Relaxed surfaces of Mg2Ga2Pd3Sn2 (P3m1)

Miller indices refer to the conventional cell with roughly a = 4.3 Å, c = 10.6 Å. A slab's termination, or an adsorbate's site, needn't be the most stable one. Unless it was free, the lattice is the bulk crystal's, which may come from another functional.

A (0001) slab (2 Ga, 2 Mg, 3 Pd and 2 Sn atoms), relaxed in RPBE with the first 3 atoms held:
9
Lattice="4.462 0 0 -2.231 3.8642 0 0 0 23.3424" pbc="T T F"
Sn 0 2.576 10.843
Pd 2.231 1.288 11.855
Mg 0 0 12.72
Sn 0 0 7.142
Pd 0 2.576 8.068
Mg 2.231 1.288 9.079
Ga 2.231 1.288 14.499
Pd 0 0 15.364
Ga 0 2.576 15.569

A (0001) slab with H added as an adsorbate (6 Ga, 1 H, 6 Mg, 9 Pd and 6 Sn atoms), relaxed in RPBE with the first 18 atoms held:
28
Lattice="0 7.7283 0 -6.6929 3.8642 0 0 0 23.3424" pbc="T T F"
Ga -4.462 2.576 6.523
Ga 0 2.576 6.523
Ga -2.231 6.44 6.523
Pd 0 0 6.728
Pd -2.231 3.864 6.728
Pd -4.462 7.728 6.728
Ga -2.231 1.288 7.594
Ga -4.462 5.152 7.594
Ga 0 5.152 7.594
Mg 0 0 9.372
Mg -2.231 3.864 9.372
Mg -4.462 7.728 9.372
Pd -2.231 1.288 10.237
Pd -4.462 5.152 10.237
Pd 0 5.152 10.237
Sn -4.462 2.576 11.25
Sn 0 2.576 11.25
Sn -2.231 6.44 11.25
Mg -2.201 1.305 13.009
Mg -4.485 5.171 13.012
Mg -6.689 8.987 13.012
Pd -2.24 6.431 14.023
Pd -4.474 10.301 14.023
Pd -6.677 6.45 14.116
Sn -2.285 3.887 14.885
Sn -0.007 7.67 14.885
Sn -4.368 7.782 15.002
H -6.082 6.793 15.671

A (0001) slab with H added as an adsorbate (6 Ga, 1 H, 6 Mg, 9 Pd and 6 Sn atoms), relaxed in RPBE with the first 18 atoms held:
28
Lattice="0 7.7283 0 -6.6929 3.8642 0 0 0 23.3424" pbc="T T F"
Ga -4.462 2.576 6.523
Ga 0 2.576 6.523
Ga -2.231 6.44 6.523
Pd 0 0 6.728
Pd -2.231 3.864 6.728
Pd -4.462 7.728 6.728
Ga -2.231 1.288 7.594
Ga -4.462 5.152 7.594
Ga 0 5.152 7.594
Mg 0 0 9.372
Mg -2.231 3.864 9.372
Mg -4.462 7.728 9.372
Pd -2.231 1.288 10.237
Pd -4.462 5.152 10.237
Pd 0 5.152 10.237
Sn -4.462 2.576 11.25
Sn 0 2.576 11.25
Sn -2.231 6.44 11.25
Mg -2.218 1.28 13.045
Mg -4.476 5.144 13.044
Mg 0 5.167 13.045
Pd -4.448 2.568 14.007
Pd 0 2.592 14.007
Pd -2.245 6.432 14.006
Sn -2.231 3.864 14.899
Sn -4.462 7.728 14.899
Sn 0 0 14.954
H -0.003 7.726 16.709

A (0001) slab with H added as an adsorbate (6 Ga, 1 H, 6 Mg, 9 Pd and 6 Sn atoms), relaxed in RPBE with the first 18 atoms held:
28
Lattice="0 7.7283 0 -6.6929 3.8642 0 0 0 23.3424" pbc="T T F"
Sn 0 0 5.892
Sn -2.231 3.864 5.892
Sn -4.462 7.728 5.892
Pd -4.462 2.576 6.818
Pd 0 2.576 6.818
Pd -2.231 6.44 6.818
Mg -2.231 1.288 7.829
Mg -4.462 5.152 7.829
Mg 0 5.152 7.829
Sn -4.462 2.576 9.593
Sn 0 2.576 9.593
Sn -2.231 6.44 9.593
Pd -2.231 1.288 10.605
Pd -4.462 5.152 10.605
Pd 0 5.152 10.605
Mg 0 0 11.47
Mg -2.231 3.864 11.47
Mg -4.462 7.728 11.47
Ga -2.206 1.274 13.257
Ga -4.466 5.16 13.269
Ga -0.009 5.152 13.269
Pd -2.266 3.847 14.094
Pd -4.465 7.767 14.094
Pd -0.039 0.023 14.28
Ga -0.004 2.6 14.351
Ga -2.254 6.432 14.351
Ga -4.479 2.586 14.526
H -5.745 3.317 15.619

A (0001) slab with CO added as an adsorbate (1 C, 6 Ga, 6 Mg, 1 O, 9 Pd and 6 Sn atoms), relaxed in RPBE with the first 18 atoms held:
29
Lattice="0 7.7283 0 -6.6929 3.8642 0 0 0 23.3424" pbc="T T F"
Sn 0 0 5.892
Sn -2.231 3.864 5.892
Sn -4.462 7.728 5.892
Pd -4.462 2.576 6.818
Pd 0 2.576 6.818
Pd -2.231 6.44 6.818
Mg -2.231 1.288 7.829
Mg -4.462 5.152 7.829
Mg 0 5.152 7.829
Sn -4.462 2.576 9.593
Sn 0 2.576 9.593
Sn -2.231 6.44 9.593
Pd -2.231 1.288 10.605
Pd -4.462 5.152 10.605
Pd 0 5.152 10.605
Mg 0 0 11.47
Mg -2.231 3.864 11.47
Mg -4.462 7.728 11.47
Ga -2.203 1.272 13.234
Ga -4.49 5.136 13.234
Ga 0 5.184 13.234
Pd -2.231 3.864 14.099
Pd -4.462 7.728 14.099
Ga -4.445 2.566 14.305
Ga 0 2.596 14.305
Ga -2.248 6.43 14.305
Pd 0 -0.001 14.555
C -6.692 11.589 16.538
O -6.691 11.585 17.692

A (0001) slab with CO added as an adsorbate (1 C, 6 Ga, 6 Mg, 1 O, 9 Pd and 6 Sn atoms), relaxed in RPBE with the first 18 atoms held:
29
Lattice="0 7.7283 0 -6.6929 3.8642 0 0 0 23.3424" pbc="T T F"
Ga -4.462 2.576 6.523
Ga 0 2.576 6.523
Ga -2.231 6.44 6.523
Pd 0 0 6.728
Pd -2.231 3.864 6.728
Pd -4.462 7.728 6.728
Ga -2.231 1.288 7.594
Ga -4.462 5.152 7.594
Ga 0 5.152 7.594
Mg 0 0 9.372
Mg -2.231 3.864 9.372
Mg -4.462 7.728 9.372
Pd -2.231 1.288 10.237
Pd -4.462 5.152 10.237
Pd 0 5.152 10.237
Sn -4.462 2.576 11.25
Sn 0 2.576 11.25
Sn -2.231 6.44 11.25
Mg -4.38 5.2 13.009
Mg -0.081 5.2 13.009
Mg -2.231 8.922 13.009
Pd -4.462 2.576 13.98
Pd 0 2.576 13.98
Pd -2.231 6.441 14.344
Sn -2.231 3.679 14.914
Sn -6.53 3.958 14.916
Sn -4.624 7.822 14.915
C -2.229 6.445 16.308
O -2.229 6.445 17.47

A (0001) slab (6 Ga, 6 Mg, 9 Pd and 6 Sn atoms), relaxed in RPBE with the first 18 atoms held:
27
Lattice="0 7.7283 0 -6.6929 3.8642 0 0 0 23.3424" pbc="T T F"
Sn 0 0 5.892
Sn -2.231 3.864 5.892
Sn -4.462 7.728 5.892
Pd -4.462 2.576 6.818
Pd 0 2.576 6.818
Pd -2.231 6.44 6.818
Mg -2.231 1.288 7.829
Mg -4.462 5.152 7.829
Mg 0 5.152 7.829
Sn -4.462 2.576 9.593
Sn 0 2.576 9.593
Sn -2.231 6.44 9.593
Pd -2.231 1.288 10.605
Pd -4.462 5.152 10.605
Pd 0 5.152 10.605
Mg 0 0 11.47
Mg -2.231 3.864 11.47
Mg -4.462 7.728 11.47
Ga -2.23 1.288 13.278
Ga -4.463 5.152 13.278
Ga 0 5.153 13.278
Pd 0 0 14.13
Pd -2.231 3.864 14.129
Pd -4.462 7.728 14.129
Ga -4.461 2.576 14.359
Ga 0 2.577 14.359
Ga -2.231 6.44 14.359
